Relaxed crystal structures

YMn6AlGe5 (P-6m2), relaxed in r2SCAN:
{"group": "P-6m2", "cell": {"a": 5.245, "c": 8.285}, "sites": [["Y", "1a", 0, 0, 0], ["Mn", "6n", 0.5008, 0.4992, 0.2489], ["Al", "1d", "1/3", "2/3", 0.5], ["Ge", "1c", "1/3", "2/3", 0], ["Ge", "1e", "2/3", "1/3", 0], ["Ge", "1f", "2/3", "1/3", 0.5], ["Ge", "2g", 0, 0, 0.3473]]}

Mn4AuAl (P4/mmm), relaxed in r2SCAN:
{"group": "P4/mmm", "cell": {"a": 3.242, "c": 8.589}, "sites": [["Al", "1a", 0, 0, 0], ["Mn", "2h", 0.5, 0.5, 0.1708], ["Mn", "2g", 0, 0, 0.3297], ["Au", "1d", 0.5, 0.5, 0.5]]}

Mn2Au2Al (I4/mmm), relaxed in r2SCAN:
{"group": "I4/mmm", "cell": {"a": 3.315, "c": 14.364}, "sites": [["Al", "2a", 0, 0, 0], ["Mn", "4e", 0, 0, 0.2033], ["Au", "4e", 0, 0, 0.3974]]}

Mn2Pt2Al (I4/mmm), relaxed in r2SCAN:
{"group": "I4/mmm", "cell": {"a": 3.177, "c": 14.445}, "sites": [["Al", "2a", 0, 0, 0], ["Mn", "4e", 0, 0, 0.2028], ["Pt", "4e", 0, 0, 0.401]]}

Mn2Pt (I4/mmm), relaxed in r2SCAN:
{"group": "I4/mmm", "cell": {"a": 3.263, "c": 8.415}, "sites": [["Pt", "2a", 0, 0, 0], ["Mn", "4e", 0, 0, 0.3349]]}

Mn6Ir2Au2Al (I4/mmm), relaxed in r2SCAN:
{"group": "I4/mmm", "cell": {"a": 3.159, "c": 32.26}, "sites": [["Al", "2a", 0, 0, 0], ["Ir", "4e", 0, 0, 0.4548], ["Mn", "4e", 0, 0, 0.0908], ["Mn", "4e", 0, 0, 0.367], ["Au", "4e", 0, 0, 0.1812], ["Mn", "4e", 0, 0, 0.2714]]}

Mn2IrPt2Al2 (I4/mmm), relaxed in r2SCAN:
{"group": "I4/mmm", "cell": {"a": 2.889, "c": 24.197}, "sites": [["Ir", "2a", 0, 0, 0], ["Al", "4e", 0, 0, 0.4343], ["Pt", "4e", 0, 0, 0.1332], ["Mn", "4e", 0, 0, 0.289]]}

Mn2Os2Al (I4/mmm), relaxed in r2SCAN:
{"group": "I4/mmm", "cell": {"a": 2.926, "c": 15.777}, "sites": [["Al", "2a", 0, 0, 0], ["Mn", "4e", 0, 0, 0.1956], ["Os", "4e", 0, 0, 0.4009]]}

Mn2IrPtAl (Cmmm), relaxed in r2SCAN:
{"group": "Cmmm", "cell": {"a": 4.039, "b": 17.62, "c": 4.074}, "sites": [["Al", "2b", 0.5, 0, 0], ["Al", "2d", 0, 0, 0.5], ["Ir", "4i", 0, 0.091, 0], ["Pt", "4j", 0, 0.4074, 0.5], ["Mn", "4i", 0, 0.3067, 0], ["Mn", "4j", 0, 0.1919, 0.5]]}

Mn2Ir2Al (R-3m), relaxed in r2SCAN:
{"group": "R-3m", "cell": {"a": 4.261, "c": 26.426}, "sites": [["Mn", "3a", 0, 0, 0], ["Al", "6c", 0, 0, 0.1021], ["Ir", "6c", 0, 0, 0.2002], ["Mn", "6c", 0, 0, 0.3004], ["Ir", "6c", 0, 0, 0.4004], ["Mn", "3b", 0, 0, 0.5]]}

Mn2Ir2Al (P4/mmm), relaxed in r2SCAN:
{"group": "P4/mmm", "cell": {"a": 3, "c": 15.492}, "sites": [["Mn", "1a", 0, 0, 0], ["Ir", "2h", 0.5, 0.5, 0.1014], ["Al", "2g", 0, 0, 0.1966], ["Ir", "2h", 0.5, 0.5, 0.292], ["Mn", "2g", 0, 0, 0.3955], ["Mn", "1d", 0.5, 0.5, 0.5]]}
